Relaxed structures from a DFT study of interstitial N in a stack of amorphous HfO2 and amorphous SiO2 between TiN(001) electrodes with 1.7 more O per nm²

They can include metastable forms and reference structures, such as a clean host or a free molecule. Learned potentials proposed many of the starting structures, and made any amorphous part.

A periodic cell (Hf35N66O122Si24Ti65), relaxed in r2SCAN:
312
Lattice="10.79 0 0 0 10.79 0 -0.2897 2.055 31.5144" pbc="T T T"
N 6.362 0.255 0.03
N 3.906 1.906 0.039
N 7.16 6.843 0.05
N 4.657 8.508 0.033
N 8.83 9.368 0.013
Ti 5.936 2.298 0.14
N 8.02 2.704 0.083
Ti 3.458 3.974 0.117
N 9.669 5.238 0.055
Ti 0.976 5.653 0.109
Ti 5.086 6.45 0.118
Ti 2.618 8.093 0.102
Ti 4.28 10.588 0.054
Ti 10.516 1.054 2.044
N 1.782 1.471 2.047
N 0.12 9.782 2.037
Ti 6.384 0.221 2.125
N 8.445 0.643 2.073
Ti 3.825 1.867 2.112
N 5.948 2.295 2.105
Ti 8.085 2.709 2.1
N 10.097 3.132 2.061
Ti 1.341 3.495 2.102
N 3.447 3.958 2.097
Ti 5.565 4.38 2.133
N 7.599 4.782 2.085
Ti 9.635 5.206 2.096
N 0.947 5.62 2.079
Ti 3.027 6.034 2.092
N 5.113 6.452 2.1
Ti 7.215 6.876 2.103
N 9.254 7.288 2.07
Ti 0.483 7.72 2.11
N 2.605 8.117 2.073
Ti 4.721 8.537 2.125
N 6.778 8.942 2.067
Ti 8.844 9.365 2.089
Ti 2.177 10.225 2.085
N 4.283 10.6 2.067
Ti 4.275 10.602 4.149
N 10.505 1.054 4.198
N 3.854 1.875 4.224
Ti 5.945 2.285 4.215
N 8.017 2.706 4.221
N 1.363 3.539 4.2
Ti 3.439 3.958 4.202
N 5.526 4.368 4.221
N 9.666 5.201 4.207
Ti 0.961 5.626 4.173
N 3.028 6.032 4.212
Ti 5.1 6.443 4.197
N 7.189 6.858 4.225
N 0.536 7.697 4.191
Ti 2.612 8.101 4.206
N 4.7 8.525 4.215
Ti 6.78 8.943 4.218
N 8.845 9.35 4.201
Ti 0.119 9.771 4.194
N 2.198 10.187 4.203
N 6.356 11.004 4.226
Ti 8.439 0.64 4.267
Ti 1.781 1.462 4.261
Ti 10.081 3.119 4.255
Ti 7.601 4.775 4.253
Ti 9.255 7.276 4.25
Ti 10.513 1.024 6.334
N 1.779 1.464 6.345
N 5.934 2.277 6.333
Ti 1.342 3.542 6.305
N 3.438 3.942 6.309
Ti 5.523 4.363 6.304
Ti 9.662 5.201 6.303
N 0.949 5.619 6.316
Ti 3.05 6.019 6.347
N 5.11 6.448 6.31
Ti 0.526 7.698 6.279
N 2.621 8.107 6.294
Ti 4.714 8.546 6.307
Ti 8.831 9.332 6.309
N 0.133 9.761 6.346
Ti 2.231 10.188 6.314
N 4.276 10.592 6.325
Ti 6.329 10.975 6.319
N 8.421 0.621 6.352
Ti 3.855 1.859 6.361
Ti 8.001 2.701 6.353
N 10.073 3.111 6.365
N 7.593 4.772 6.357
Ti 7.175 6.851 6.364
N 9.255 7.266 6.371
N 6.777 8.926 6.385
Ti 8.435 0.586 8.416
Ti 1.744 1.496 8.399
Ti 5.913 2.279 8.421
Ti 10.08 3.158 8.42
N 1.333 3.566 8.39
Ti 3.416 3.973 8.358
N 5.498 4.361 8.351
N 9.674 5.178 8.392
Ti 0.9 5.621 8.428
Ti 5.143 6.439 8.383
N 0.536 7.683 8.377
Ti 2.608 8.108 8.363
N 4.725 8.53 8.383
N 8.875 9.328 8.387
N 2.206 10.164 8.383
N 6.328 10.977 8.421
N 10.511 1.033 8.512
N 3.836 1.876 8.521
Ti 7.591 4.714 8.457
N 3.043 6.021 8.452
N 7.198 6.834 8.544
Ti 9.312 7.253 8.494
Ti 0.124 9.696 8.48
N 7.996 2.677 8.571
Ti 6.785 8.988 8.592
Ti 4.273 10.517 8.732
O 2.666 7.97 10.325
O 5.852 2.406 10.449
O 0.331 9.835 10.418
O 8.469 11.392 10.401
O 1.645 1.881 10.537
O 7.56 4.678 10.468
O 1.026 5.654 10.462
O 5.154 6.432 10.48
O 10.059 2.973 10.64
O 3.124 3.956 10.56
Hf 3.204 6.06 10.642
O 9.199 7.05 10.582
O 7.102 8.832 10.564
N 3.98 10.673 10.578
Hf 3.876 1.974 10.771
Hf 7.149 6.693 10.782
Hf 10.628 0.897 11.036
Hf 7.787 2.641 10.973
Hf 2.287 9.653 11.331
Hf 1.004 3.877 11.358
Hf 7.875 10.134 12.036
Hf 10.28 7.027 12.265
O 6.729 1.004 12.526
O 1.167 8.021 12.465
O 1.221 11.087 12.496
O 9.297 1.08 12.561
O 2.774 5.734 12.579
O 3.651 1.478 12.695
O 10.519 5.001 12.668
O 9.307 8.834 12.819
O 3.553 9.049 12.835
O 7.891 3.433 12.875
O 7.134 6.485 12.873
O 6.239 9.291 13.01
O 5.048 4.201 13.172
Hf 4.825 10.788 13.35
O 1.58 3.292 13.361
Hf 2.634 7.465 13.754
Hf 6.74 4.67 13.921
Hf 8.082 1.733 14.121
Hf 3.324 4.327 14.141
Hf 1.9 1.231 14.221
O 4.511 6.81 14.284
Hf 6.223 7.779 14.286
O 10.034 6.898 14.382
O 8.257 10.478 14.428
O 9.955 2.643 14.746
Hf 10.63 4.571 14.658
O 3.252 10.596 14.729
Hf 9.823 9.055 14.846
O 3.506 2.42 14.935
O 1.848 5.708 14.92
O 0.27 10.745 14.973
O 5.843 11.546 14.983
O 6.697 3.148 15.339
O 1.752 8.441 15.333
O 8.709 4.795 15.549
O 6.641 6.093 15.513
O 7.909 8.296 15.534
O 5.36 9.057 15.792
O 4.257 4.448 15.967
O 8.269 1.473 16.235
O 1.378 2.075 16.205
Hf 7.078 10.345 16.228
Hf 4.917 2.275 16.31
Hf 3.425 9.419 16.445
Hf 10.333 1.173 16.461
O 0.207 5.168 16.649
Hf 8.502 6.565 16.584
Hf 1.414 6.857 16.695
O 3.441 7.227 16.675
O 10.251 7.785 16.797
O 9.278 10.115 16.848
Hf 5.049 5.989 16.873
Hf 8.008 3.343 17.125
O 3.501 11.314 17.123
O 6.163 11.75 17.501
O 9.92 2.86 17.677
O 6.183 4.2 17.652
O 6.844 6.931 17.849
O 1.572 8.74 18.04
Hf 2.175 1.722 18.074
O 0.559 11.19 18.102
O 4.057 2.8 18.195
O 8.777 5.162 18.221
O 6.996 9.528 18.165
Hf 10.294 9.232 18.37
Hf 0.067 4.433 18.55
O 1.514 6.03 18.639
O 4.158 9.182 18.573
O 4.513 6.384 18.786
O 7.508 2.417 19.014
O 1.542 3.317 19.115
Hf 5.786 8.103 19.119
O 9.218 7.744 19.302
Hf 7.065 11.203 19.291
Hf 5.666 3.339 19.36
Hf 2.484 9.335 19.737
O 9.025 10.587 19.869
O 2.74 11.461 19.932
O 5.377 1.389 20.129
Hf 2.895 5.896 20.076
Hf 8.428 6.132 20.094
O 0.465 9.468 20.343
O 10.143 4.921 20.53
O 6.991 4.516 20.554
O 6.378 9.578 20.601
O 4.542 4.691 20.681
O 6.259 6.896 20.721
O 3.02 7.738 20.694
Si 3.981 11.834 20.9
Si 10.012 10.205 21.124
Si 5.875 5.428 21.327
O 1.713 5.295 21.562
O 4.205 10.394 21.638
O 3.818 2.28 21.931
Si 0.284 4.683 21.922
O -0.198 11.466 21.919
O 8.374 6.333 22.04
Si 5.754 9.963 22.037
O 9.291 9.224 22.203
O 0.412 3.111 22.27
O 6.575 11.284 22.512
O 5.75 5.305 22.916
Si 0.478 1.683 22.976
O 10.361 5.305 23.24
O 5.691 8.868 23.212
O 2.013 12.017 23.287
Si 3.402 2.009 23.503
Si 8.924 6.017 23.504
O 0.66 8.605 23.524
O 6.618 2.915 23.567
Si 9.829 8.788 23.682
Si 6.258 12.159 23.858
O 3.217 9.299 23.975
Si 6.434 4.439 24.117
O 4.652 11.969 24.133
O 9.144 7.443 24.236
O 7.887 5.104 24.376
Si 4.641 8.664 24.427
O 10.55 12.346 24.42
O 3.214 3.296 24.45
Si 1.774 8.989 24.639
O 4.347 7.103 24.744
O 9.564 9.95 24.766
O 7.107 11.525 25.035
O 5.425 4.373 25.393
O 1.272 10.313 25.401
Si -0.187 11.029 25.389
O 1.957 7.748 25.672
Si 3.871 4.017 25.763
O 5.149 9.278 25.84
O 2.973 5.327 26.043
Si 3.289 6.881 25.98
Si 7.184 11.606 26.654
O 7.911 2.223 26.947
O 10.267 11.411 26.891
O 3.757 3.207 27.148
O 7.882 10.225 27.132
O 5.655 11.783 27.18
O 3.981 7.452 27.34
Si 4.913 8.786 27.393
O 8.203 4.814 27.572
O 8.653 7.503 27.586
O 1.717 12.47 27.626
O 10.2 3.046 27.848
Si 8.595 3.281 27.967
Si 0.133 12.391 28.004
O 6.305 8.498 28.123
Si 7.897 8.892 28.079
Si 2.838 2.594 28.346
O 4.159 9.95 28.253
Si 8.517 6.13 28.501
Si 5.004 11.319 28.585
O 3.944 12.442 29.186
O 2.079 3.541 29.389
O 9.777 5.642 29.421
O 8.082 2.908 29.453
O 7.316 6.496 29.531
O 8.654 9.277 29.45
O -0.095 11.789 29.464
O 6.228 11.06 29.566
Ti 1.577 3.549 31.24
Ti 9.865 5.241 31.236
Ti 8.118 2.735 31.265
Ti 7.26 6.811 31.341
Ti 8.927 9.319 31.256
Ti -0.149 11.808 31.305
Ti 6.489 11.026 31.41
N 10.25 3.158 31.485
N 1.103 5.605 31.477
N 5.219 6.428 31.509
N 2.741 8.094 31.455
N 0.249 9.739 31.496
N 1.928 12.237 31.508

A periodic cell (Hf35N66O122Si24Ti65), relaxed in r2SCAN:
312
Lattice="10.79 0 0 0 10.79 0 -0.2897 2.055 31.5144" pbc="T T T"
N 6.392 0.279 0.03
N 3.939 1.932 0.034
N 5.539 4.407 0.006
N 4.69 8.536 0.042
N 8.864 9.401 0.022
N 2.248 10.212 0.015
Ti 5.968 2.318 0.147
N 8.058 2.728 0.088
Ti 3.488 4.004 0.126
N 9.705 5.266 0.055
Ti 1.006 5.682 0.121
Ti 5.123 6.477 0.126
N 7.192 6.869 0.053
Ti 2.652 8.125 0.123
Ti 4.313 10.618 0.061
Ti 6.416 0.251 2.124
N 8.48 0.676 2.083
Ti 10.556 1.089 2.062
N 1.819 1.502 2.058
Ti 3.861 1.89 2.112
N 5.983 2.328 2.109
Ti 8.12 2.735 2.107
N 10.133 3.164 2.056
Ti 1.371 3.53 2.125
N 3.483 3.987 2.1
Ti 5.604 4.412 2.144
N 7.634 4.813 2.085
Ti 9.67 5.238 2.111
N 0.981 5.655 2.085
Ti 3.063 6.067 2.105
N 5.147 6.484 2.103
Ti 7.25 6.91 2.102
N 9.288 7.322 2.069
Ti 0.52 7.755 2.123
N 2.64 8.15 2.098
Ti 4.751 8.577 2.134
N 6.814 8.974 2.073
Ti 8.875 9.399 2.093
N 0.157 9.813 2.055
Ti 2.217 10.259 2.091
N 4.318 10.633 2.1
N 10.543 1.091 4.21
N 3.895 1.914 4.23
Ti 5.987 2.321 4.207
N 8.058 2.743 4.226
Ti 10.112 3.162 4.232
N 1.402 3.572 4.217
Ti 3.48 3.991 4.205
N 5.563 4.406 4.218
N 9.702 5.239 4.21
Ti 0.999 5.671 4.181
N 3.064 6.07 4.236
Ti 5.13 6.484 4.201
N 7.223 6.898 4.224
Ti 9.295 7.31 4.244
N 0.575 7.736 4.207
Ti 2.643 8.142 4.215
N 4.737 8.557 4.222
Ti 6.822 8.981 4.211
N 8.883 9.392 4.201
Ti 0.164 9.81 4.229
N 2.235 10.222 4.227
Ti 4.311 10.637 4.214
N 6.402 11.04 4.223
Ti 8.478 0.681 4.278
Ti 1.824 1.488 4.265
Ti 7.635 4.814 4.253
Ti 10.543 1.084 6.344
N 1.824 1.488 6.347
N 5.978 2.322 6.33
Ti 8.027 2.745 6.342
Ti 1.381 3.58 6.284
N 3.485 3.994 6.313
Ti 5.564 4.424 6.282
N 7.63 4.821 6.346
Ti 9.702 5.244 6.296
N 0.987 5.667 6.348
N 5.149 6.482 6.312
Ti 0.561 7.742 6.291
N 2.662 8.139 6.329
Ti 4.769 8.544 6.302
Ti 8.875 9.388 6.304
N 4.324 10.623 6.338
Ti 6.407 11.01 6.318
N 8.469 0.673 6.359
Ti 3.906 1.927 6.378
N 10.106 3.156 6.383
Ti 3.078 6.066 6.391
Ti 7.208 6.906 6.365
N 9.291 7.315 6.357
N 6.821 8.97 6.372
N 0.164 9.801 6.36
Ti 2.246 10.204 6.359
N 1.517 3.49 8.329
Ti 3.602 4.003 8.348
N 9.653 5.271 8.348
Ti 4.39 10.571 8.345
Ti 8.449 0.639 8.431
Ti 1.812 1.372 8.394
Ti 5.97 2.316 8.42
N 5.558 4.414 8.365
Ti 7.6 4.779 8.433
Ti 5.161 6.505 8.395
N 0.573 7.736 8.411
Ti 2.664 8.176 8.416
N 4.78 8.569 8.377
N 8.891 9.386 8.395
N 6.39 11.027 8.446
N 10.541 1.106 8.52
N 3.896 1.89 8.511
Ti 10.08 3.215 8.461
Ti 0.898 5.729 8.468
N 3.055 6.053 8.537
N 7.225 6.9 8.531
Ti 9.324 7.32 8.451
Ti 6.847 9.028 8.55
Ti 0.128 9.743 8.458
N 8.054 2.738 8.596
N 2.282 10.186 8.632
N 0.842 3.965 9.401
O 5.834 2.442 10.441
O 2.904 8.12 10.431
O 1.748 1.614 10.474
O 7.574 4.757 10.49
O 5.186 6.471 10.515
O 9.216 7.14 10.526
O 0.208 9.886 10.469
O 8.508 11.459 10.488
O 3.13 4.025 10.556
O 7.124 8.904 10.589
Hf 3.827 2.1 10.69
O 1 6.065 10.722
Hf 3.248 6.138 10.687
Hf 7.181 6.783 10.737
O 9.983 2.965 10.925
Hf 7.775 2.755 10.969
Hf 10.575 0.995 11.142
Hf 2.158 9.853 11.08
O 3.992 10.838 11.264
Hf 0.928 4.118 11.467
Hf 10.482 7.175 12.033
Hf 7.87 10.158 12.043
O 1.409 8.305 12.435
O 6.787 1.158 12.493
O 2.607 5.524 12.636
O 1.272 11.141 12.557
O 3.81 2.175 12.739
O 10.373 5.145 12.668
O 9.377 1.006 12.765
O 7.13 6.674 12.842
O 9.338 8.853 12.755
O 7.94 3.467 12.877
O 6.078 9.528 12.95
O 5.082 4.488 13.179
Hf 4.894 11.214 13.217
O 1.339 3.219 13.512
Hf 6.838 4.855 13.835
Hf 2.286 7.22 13.86
O 4.159 7.704 13.859
Hf 3.367 3.947 13.989
Hf 8.024 1.747 14.124
O 10.577 7.075 14.193
Hf 6.11 7.931 14.191
O 3.334 10.399 14.306
Hf 1.821 1.075 14.354
O 8.17 10.401 14.451
Hf -0.134 4.726 14.636
Hf 9.798 9.008 14.779
O 0.192 10.737 15.047
O 5.939 11.66 14.967
O 3.507 2.122 15.096
O 9.664 2.947 15.069
O 1.805 5.518 15.054
O 6.76 3.259 15.205
O 6.065 6.182 15.248
O 1.77 8.412 15.442
O 8.559 5.216 15.489
O 8.003 8.114 15.485
O 4.199 4.278 15.844
O 5.519 9.102 15.802
Hf 3.54 9.235 16.163
O 8.182 1.476 16.265
O 1.256 2.039 16.256
Hf 5.095 2.315 16.292
Hf 7.113 10.343 16.3
Hf 10.235 1.133 16.594
O 3.491 7.06 16.564
O -0.042 5.324 16.748
O 10.32 7.916 16.717
Hf 8.212 3.533 16.773
Hf 1.409 6.828 16.827
Hf 5.007 5.747 16.889
Hf 8.623 6.74 16.917
O 9.165 10.119 16.974
O 3.145 10.931 16.979
O 6.228 3.918 17.547
O 6.08 11.631 17.566
O 6.724 6.795 17.73
O 9.862 2.8 17.757
Hf 2.226 1.603 18.021
O 4.081 2.582 18.139
O 0.496 11.085 18.15
O 1.474 8.482 18.212
O 6.968 9.365 18.183
O 8.67 4.994 18.275
Hf 10.304 9.23 18.424
O 4.122 9.011 18.539
Hf 0.058 4.324 18.609
O 1.598 5.81 18.641
O 4.472 6.233 18.791
O 9.133 7.484 19.005
O 1.485 3.142 19.105
Hf 5.726 7.957 19.087
O 7.528 2.133 19.253
Hf 5.811 3.088 19.341
Hf 7.02 11.008 19.373
Hf 2.513 9.187 19.751
O 8.994 10.338 19.945
O 2.704 11.333 19.898
Hf 2.938 5.737 20.124
Hf 8.402 5.952 20.138
O 5.305 12.018 20.165
O 0.447 9.309 20.41
O 7.029 4.345 20.573
O 10.148 4.804 20.561
O 6.282 9.393 20.636
O 4.571 4.495 20.651
O 6.3 6.7 20.651
O 3.07 7.59 20.72
Si 3.9 11.714 20.917
Si 10.003 10.038 21.206
Si 5.873 5.255 21.299
O 1.717 5.136 21.589
O 4.111 10.262 21.654
O 3.72 2.153 21.948
Si 0.286 4.547 21.967
O 10.558 11.332 21.961
O 8.407 6.246 22.06
Si 5.66 9.824 22.06
O 0.366 2.975 22.305
O 9.285 9.069 22.291
O 6.502 11.138 22.522
O 5.744 5.212 22.891
Si 0.428 1.552 23.026
O 5.627 8.739 23.239
O 10.363 5.191 23.27
O 1.959 11.902 23.36
Si 3.349 1.903 23.535
O 6.548 2.803 23.511
Si 8.921 5.892 23.536
O 0.638 8.465 23.628
Si 9.811 8.648 23.78
Si 6.209 12.05 23.854
O 3.181 9.201 24.045
Si 6.402 4.32 24.092
O 4.607 11.865 24.148
O 9.118 7.296 24.308
O 7.871 4.95 24.351
O 3.179 3.208 24.463
Si 4.607 8.565 24.484
O 10.478 12.217 24.454
Si 1.751 8.888 24.732
O 4.325 7.006 24.808
O 9.533 9.815 24.854
O 7.086 11.482 25.042
O 5.403 4.275 25.369
O 1.235 10.219 25.468
Si -0.23 10.922 25.455
Si 3.854 3.929 25.772
O 1.956 7.668 25.783
O 5.138 9.196 25.877
O 2.967 5.24 26.089
Si 3.29 6.793 26.064
Si 7.161 11.581 26.666
O 10.247 11.351 26.945
O 7.877 2.208 26.952
O 7.867 10.205 27.141
O 3.772 3.122 27.154
O 5.627 11.731 27.18
O 4.008 7.373 27.406
Si 4.923 8.725 27.443
O 8.219 4.809 27.572
O 8.675 7.498 27.598
O 1.708 12.441 27.625
O 10.19 3.016 27.812
Si 8.589 3.267 27.962
Si 0.127 12.37 28.017
Si 7.914 8.881 28.102
O 6.325 8.469 28.159
O 4.169 9.895 28.294
Si 2.835 2.55 28.361
Si 8.542 6.12 28.511
Si 5.005 11.28 28.606
O 3.933 12.395 29.203
O 2.092 3.522 29.389
O 9.806 5.638 29.425
O 8.099 2.912 29.456
O 7.344 6.491 29.542
O 8.683 9.288 29.457
O -0.08 11.804 29.489
O 6.25 11.061 29.567
Ti 8.157 2.763 31.274
Ti 1.614 3.569 31.258
Ti 9.897 5.264 31.252
Ti 7.3 6.836 31.35
Ti 8.962 9.341 31.269
Ti -0.123 11.842 31.329
Ti 6.515 11.058 31.423
N 10.279 3.178 31.492
N 1.141 5.635 31.486
N 2.774 8.123 31.474
N 0.283 9.765 31.51

A periodic cell (Hf35N66O122Si24Ti65), relaxed in r2SCAN:
312
Lattice="10.79 0 0 0 10.79 0 -0.2897 2.055 31.5144" pbc="T T T"
N 3.966 1.937 0.043
N 5.569 4.41 0.018
N 0.598 7.716 0.006
N 8.886 9.403 0.033
N 2.276 10.213 0.026
N 6.42 0.282 0.05
N 8.089 2.735 0.099
Ti 3.517 4.008 0.137
N 9.73 5.266 0.067
Ti 1.036 5.686 0.131
Ti 5.148 6.485 0.142
N 7.221 6.875 0.067
Ti 2.679 8.133 0.136
N 4.717 8.541 0.055
Ti 4.339 10.618 0.078
Ti 5.994 2.327 0.164
Ti 6.448 0.262 2.144
N 8.506 0.68 2.1
Ti 10.573 1.095 2.065
N 1.843 1.509 2.066
Ti 3.901 1.905 2.132
N 6.013 2.333 2.126
Ti 8.14 2.74 2.118
N 10.159 3.167 2.082
Ti 1.401 3.534 2.125
N 3.509 3.995 2.111
N 7.663 4.819 2.102
Ti 9.7 5.242 2.12
N 1.009 5.657 2.103
Ti 3.087 6.073 2.116
N 5.176 6.489 2.117
Ti 7.278 6.913 2.113
N 9.315 7.325 2.085
Ti 0.546 7.755 2.131
N 2.667 8.155 2.105
N 6.843 8.979 2.092
Ti 8.902 9.403 2.112
N 0.18 9.82 2.065
Ti 2.237 10.259 2.113
N 4.344 10.641 2.1
Ti 5.633 4.415 2.157
Ti 4.784 8.583 2.151
N 10.572 1.098 4.223
N 3.915 1.924 4.247
Ti 6.01 2.336 4.207
N 1.428 3.584 4.224
Ti 3.497 4.003 4.218
N 5.592 4.412 4.236
N 9.734 5.244 4.226
Ti 1.025 5.666 4.199
N 3.094 6.076 4.246
Ti 5.173 6.487 4.208
N 7.257 6.899 4.239
N 0.605 7.74 4.217
Ti 2.685 8.141 4.221
N 4.766 8.562 4.233
Ti 6.844 8.982 4.246
N 8.912 9.394 4.218
Ti 0.194 9.817 4.234
N 2.263 10.231 4.226
Ti 4.339 10.646 4.2
Ti 8.503 0.688 4.303
Ti 1.844 1.513 4.26
N 8.083 2.752 4.255
Ti 10.149 3.164 4.277
Ti 7.674 4.817 4.272
Ti 9.316 7.313 4.264
N 6.427 11.05 4.267
Ti 1.416 3.599 6.333
N 3.5 4.003 6.329
Ti 5.579 4.411 6.318
Ti 9.75 5.243 6.317
N 1.022 5.665 6.349
N 5.182 6.486 6.326
Ti 0.614 7.733 6.309
N 2.691 8.155 6.334
Ti 4.778 8.55 6.303
Ti 8.93 9.387 6.322
Ti 2.259 10.227 6.32
N 4.341 10.634 6.334
N 8.492 0.673 6.386
Ti 10.557 1.083 6.361
N 1.839 1.516 6.364
Ti 3.933 1.945 6.383
N 6.001 2.34 6.354
Ti 8.057 2.747 6.398
N 10.139 3.163 6.392
N 7.667 4.821 6.367
Ti 3.105 6.079 6.393
Ti 7.25 6.905 6.39
N 9.333 7.313 6.374
N 6.851 8.98 6.386
N 0.204 9.81 6.363
Ti 6.424 11.05 6.356
N 5.579 4.425 8.339
Ti 8.585 0.619 8.435
Ti 1.798 1.539 8.441
N 3.844 1.993 8.44
Ti 3.452 4.038 8.384
N 9.757 5.235 8.405
Ti 5.194 6.494 8.407
N 0.627 7.733 8.424
Ti 2.702 8.142 8.438
N 4.786 8.564 8.392
N 8.96 9.374 8.412
Ti 0.239 9.751 8.448
Ti 4.309 10.512 8.366
Ti 5.971 2.374 8.493
Ti 10.159 3.216 8.451
N 1.394 3.623 8.454
Ti 7.675 4.819 8.457
Ti 0.97 5.69 8.457
N 7.277 6.886 8.548
Ti 9.394 7.322 8.462
Ti 6.911 8.937 8.497
N 2.309 10.219 8.469
N 6.437 11.043 8.539
N 10.586 1.081 8.558
N 8.067 2.744 8.617
N 3.11 6.077 8.569
N 5.618 11.291 9.634
O 5.901 2.842 10.513
O 7.728 4.817 10.49
O 5.234 6.465 10.521
O 9.301 7.112 10.546
O 2.836 8.045 10.478
O 0.437 9.879 10.483
O 8.576 11.46 10.473
O 1.766 1.822 10.583
Hf 4.083 1.885 10.592
O 3.207 3.953 10.572
O 1.071 5.766 10.603
O 7.184 8.892 10.588
O 10.191 3.011 10.674
Hf 3.311 6.08 10.736
Hf 7.225 6.803 10.743
Hf 7.821 2.811 10.944
Hf 10.648 0.969 11.099
Hf 1.163 3.838 11.382
Hf 2.137 9.619 11.512
O 3.81 10.746 11.511
Hf 7.88 10.179 11.99
Hf 10.501 6.947 12.057
O 6.831 1.172 12.486
O 4.251 2.21 12.603
O 1.385 8.019 12.63
O 1.159 11.058 12.643
O 9.428 1.169 12.709
O 10.605 4.968 12.681
O 2.642 5.419 12.702
O 9.417 8.9 12.671
O 8.017 3.546 12.869
O 7.208 6.715 12.857
O 5.155 4.628 13.018
O 6.127 9.564 12.961
O 1.616 2.937 13.294
Hf 4.877 11.197 13.301
O 4.218 7.66 13.606
Hf 3.546 3.748 13.738
Hf 6.852 4.886 13.811
Hf 2.46 7.01 14.028
Hf 8.052 1.791 14.079
Hf 6.098 7.945 14.15
O 10.118 6.941 14.182
O 3.229 10.293 14.267
Hf 1.753 1.054 14.407
O 8.244 10.44 14.443
Hf 10.412 4.904 14.679
Hf 9.751 9.009 14.669
O 3.601 1.94 14.9
O 5.975 11.621 14.985
O 9.63 3.022 15.09
O 6.691 3.252 15.146
O 0.103 10.737 15.131
O 1.513 5.538 15.164
O 5.977 6.198 15.2
O 1.622 8.395 15.363
O 8.399 5.239 15.546
O 7.918 8.226 15.529
O 4.126 4.196 15.686
O 5.395 9.113 15.742
Hf 3.425 9.273 16.143
O 8.141 1.512 16.219
O 1.233 2.067 16.248
Hf 5.064 2.26 16.253
O 3.377 7.007 16.273
Hf 7.076 10.317 16.253
Hf 10.169 1.177 16.625
O 10.203 8.076 16.716
Hf 8.118 3.529 16.788
Hf 4.903 5.686 16.779
Hf 1.235 6.915 16.829
O 10.483 5.536 16.859
O 3.071 11.002 16.904
Hf 8.545 6.792 16.958
O 8.977 10.311 17.263
O 6.123 3.911 17.486
O 6.026 11.603 17.532
O 9.826 2.865 17.745
O 6.604 6.761 17.691
Hf 2.165 1.652 18.033
O 4.037 2.572 18.097
O 6.827 9.314 18.145
O 1.418 8.545 18.189
O 0.462 11.131 18.18
O 8.528 4.986 18.324
O 4.012 9.012 18.437
Hf 10.232 9.3 18.468
Hf -0.045 4.394 18.633
O 1.491 5.865 18.615
O 4.306 6.239 18.639
O 9.057 7.488 19.005
Hf 5.599 7.929 19.026
O 7.496 2.135 19.13
O 1.445 3.233 19.073
Hf 5.776 3.066 19.296
Hf 7.018 10.972 19.298
Hf 2.471 9.21 19.737
O 2.698 11.355 19.879
O 8.948 10.327 20.011
Hf 2.858 5.735 20.064
Hf 8.293 5.963 20.144
O 5.31 12.004 20.137
O 0.419 9.324 20.434
O 6.948 4.302 20.585
O 4.484 4.495 20.568
O 10.052 4.807 20.577
O 6.191 6.653 20.59
O 3.083 7.595 20.648
O 6.235 9.373 20.588
Si 3.905 11.713 20.901
Si 5.774 5.217 21.27
Si 9.978 10.042 21.254
O 1.632 5.184 21.548
O 4.089 10.253 21.627
O 3.737 2.147 21.941
Si 0.22 4.567 21.964
Si 5.641 9.802 22.026
O 10.524 11.354 21.977
O 8.31 6.283 22.064
O 0.346 3.001 22.321
O 9.278 9.066 22.335
O 6.478 11.112 22.513
O 5.646 5.168 22.861
Si 0.413 1.571 23.035
O 5.604 8.714 23.205
O 10.288 5.212 23.258
O 1.948 11.906 23.326
Si 3.342 1.894 23.526
O 6.519 2.786 23.493
Si 8.847 5.915 23.53
O 0.623 8.435 23.665
Si 9.799 8.64 23.823
Si 6.194 12.03 23.845
O 3.171 9.183 24.03
Si 6.346 4.303 24.064
O 4.591 11.848 24.144
O 7.798 4.964 24.327
O 9.07 7.3 24.328
O 3.155 3.192 24.463
Si 4.601 8.549 24.467
O 10.486 12.226 24.473
Si 1.752 8.881 24.744
O 4.319 6.992 24.799
O 9.541 9.819 24.885
O 7.083 11.483 25.035
O 5.373 4.259 25.356
O 1.25 10.229 25.46
Si -0.216 10.929 25.472
Si 3.829 3.917 25.773
O 1.97 7.677 25.808
O 5.14 9.184 25.856
O 2.951 5.236 26.086
Si 3.297 6.786 26.069
Si 7.173 11.586 26.662
O 7.891 2.212 26.948
O 10.265 11.347 26.963
O 7.882 10.213 27.14
O 3.768 3.118 27.157
O 5.641 11.733 27.183
O 4.035 7.361 27.401
Si 4.942 8.72 27.429
O 8.237 4.814 27.579
O 8.7 7.504 27.601
O 1.719 12.435 27.64
O 10.204 3.017 27.814
Si 8.603 3.27 27.965
Si 0.14 12.373 28.034
O 6.346 8.468 28.14
Si 7.934 8.887 28.104
O 4.189 9.889 28.283
Si 2.845 2.545 28.376
Si 8.565 6.127 28.516
Si 5.021 11.274 28.608
O 3.95 12.389 29.207
O 2.11 3.519 29.403
O 9.83 5.644 29.428
O 8.116 2.913 29.46
O 7.369 6.502 29.548
O 8.697 9.294 29.462
O -0.068 11.813 29.506
O 6.263 11.057 29.574
Ti 8.182 2.766 31.28
Ti 1.645 3.572 31.282
Ti 9.92 5.272 31.255
Ti 8.981 9.348 31.278
Ti -0.1 11.838 31.348
Ti 7.327 6.839 31.359
Ti 6.539 11.063 31.431
N 10.298 3.186 31.508
N 1.166 5.641 31.498
N 2.801 8.127 31.48
